Relaxed crystal structures

Hg(NO3)I (Pnma), relaxed in r2SCAN+D4:
{"group": "Pnma", "cell": {"a": 7.339, "b": 5.311, "c": 12.596}, "sites": [["Hg", "4c", 0.0869, 0.25, 0.2281], ["N", "4c", 0.0698, 0.25, 0.8478], ["I", "4c", 0.3762, 0.25, 0.0964], ["O", "4c", 0.4369, 0.25, 0.716], ["O", "8d", 0.1346, 0.0449, 0.8789]]}

Hg(NO3)2 (Pa-3), relaxed in r2SCAN+D4:
{"group": "Pa-3", "cell": {"a": 7.71}, "sites": [["Hg", "4a", 0, 0, 0], ["N", "8c", 0.3348, 0.3348, 0.3348], ["O", "24d", 0.2402, 0.3018, 0.4624]]}

HgV2O6 (C2/m), relaxed in r2SCAN+D4:
{"group": "C2/m", "cell": {"a": 9.533, "b": 3.594, "c": 6.699, "beta": 107.01}, "sites": [["Hg", "2a", 0, 0, 0], ["V", "4i", 0.8154, 0, 0.3598], ["O", "4i", 0.6919, 0, 0.1342], ["O", "4i", 0.9797, 0, 0.3007], ["O", "4i", 0.6929, 0, 0.5628]]}

Hg(NO3)2 (P42/nmc), relaxed in r2SCAN+D4:
{"group": "P4_2/nmc", "origin": 1, "cell": {"a": 5.196, "c": 9.755}, "sites": [["Hg", "2a", 0, 0, 0], ["N", "4d", 0, 0.5, 0.1234], ["O", "4d", 0, 0.5, -0.0063], ["O", "8g", 0, 0.2912, 0.1869]]}

Hg(NO3)2 (P-3), relaxed in r2SCAN+D4:
{"group": "P-3", "cell": {"a": 4.964, "c": 5.265}, "sites": [["Hg", "1a", 0, 0, 0], ["N", "2d", "1/3", "2/3", 0.2446], ["O", "6g", 0.5675, 0.6335, 0.2452]]}

Hg(NO3)2 (Ccce), relaxed in r2SCAN+D4:
{"group": "Ccce", "origin": 1, "cell": {"a": 5.459, "b": 13.38, "c": 5.387}, "sites": [["Hg", "4a", 0, 0, 0], ["N", "8f", 0, 0.6468, 0], ["O", "8f", 0, 0.7361, 0], ["O", "16i", 0.143, 0.5973, 0.1456]]}

HgAs2O6 (P-31m), relaxed in r2SCAN+D4:
{"group": "P-31m", "cell": {"a": 4.861, "c": 5.008}, "sites": [["Hg", "1a", 0, 0, 0], ["As", "2d", "1/3", "2/3", 0.5], ["O", "6k", 0.3791, 0, 0.2957]]}

HgMo2O7 (Cmc21), relaxed in r2SCAN+D4:
{"group": "Cmc2_1", "cell": {"a": 17.52, "b": 5.338, "c": 5.375}, "sites": [["Hg", "4a", 0, 0.7422, 0.27], ["Mo", "8b", 0.126, 0.2536, 0.2651], ["O", "4a", 0, 0.3238, 0.1915], ["O", "8b", 0.2167, 0.1607, 0.2395], ["O", "8b", 0.1297, 0.54, 0.4443], ["O", "8b", 0.0922, 0.9527, 0.02]]}

HgSb2O6 (P-31m), relaxed in r2SCAN+D4:
{"group": "P-31m", "cell": {"a": 5.288, "c": 4.888}, "sites": [["Hg", "1a", 0, 0, 0], ["Sb", "2d", "1/3", "2/3", 0.5], ["O", "6k", 0.3711, 0, 0.2786]]}

HgScIO6 (P312), relaxed in r2SCAN+rVV10:
{"group": "P312", "cell": {"a": 5.33, "c": 4.773}, "sites": [["Hg", "1a", 0, 0, 0], ["Sc", "1d", "1/3", "2/3", 0.5], ["I", "1f", "2/3", "1/3", 0.5], ["O", "6l", 0.3842, 0.0296, 0.2797]]}

YHgIO6 (P312), relaxed in r2SCAN+rVV10:
{"group": "P312", "cell": {"a": 5.554, "c": 4.682}, "sites": [["Hg", "1a", 0, 0, 0], ["Y", "1d", "1/3", "2/3", 0.5], ["I", "1f", "2/3", "1/3", 0.5], ["O", "6l", 0.388, 0.0472, 0.2751]]}

HgScIO6 (P-31c), relaxed in r2SCAN+rVV10:
{"group": "P-31c", "cell": {"a": 5.346, "c": 9.452}, "sites": [["Hg", "2b", 0, 0, 0], ["Sc", "2c", "1/3", "2/3", 0.25], ["I", "2d", "2/3", "1/3", 0.25], ["O", "12i", 0.3859, 0.0307, 0.1386]]}

HgScIO6 (P-31c), relaxed in r2SCAN+D4:
{"group": "P-31c", "cell": {"a": 5.346, "c": 9.495}, "sites": [["Hg", "2b", 0, 0, 0], ["Sc", "2c", "1/3", "2/3", 0.25], ["I", "2d", "2/3", "1/3", 0.25], ["O", "12i", 0.3859, 0.0308, 0.1392]]}

HgGaIO6 (P-31c), relaxed in r2SCAN+rVV10:
{"group": "P-31c", "cell": {"a": 5.121, "c": 9.8}, "sites": [["Hg", "2b", 0, 0, 0], ["Ga", "2c", "1/3", "2/3", 0.25], ["I", "2d", "2/3", "1/3", 0.25], ["O", "12i", 0.3798, 0.0129, 0.1418]]}

HgMoO4 (C2/c), relaxed in r2SCAN+D4:
{"group": "C2/c", "cell": {"a": 11.29, "b": 6.076, "c": 5.12, "beta": 111.81}, "sites": [["Hg", "4c", 0.25, 0.25, 0], ["Mo", "4e", 0, 0.1925, 0.25], ["O", "8f", 0.0982, 0.0901, 0.035], ["O", "8f", 0.1134, 0.3662, 0.4721]]}
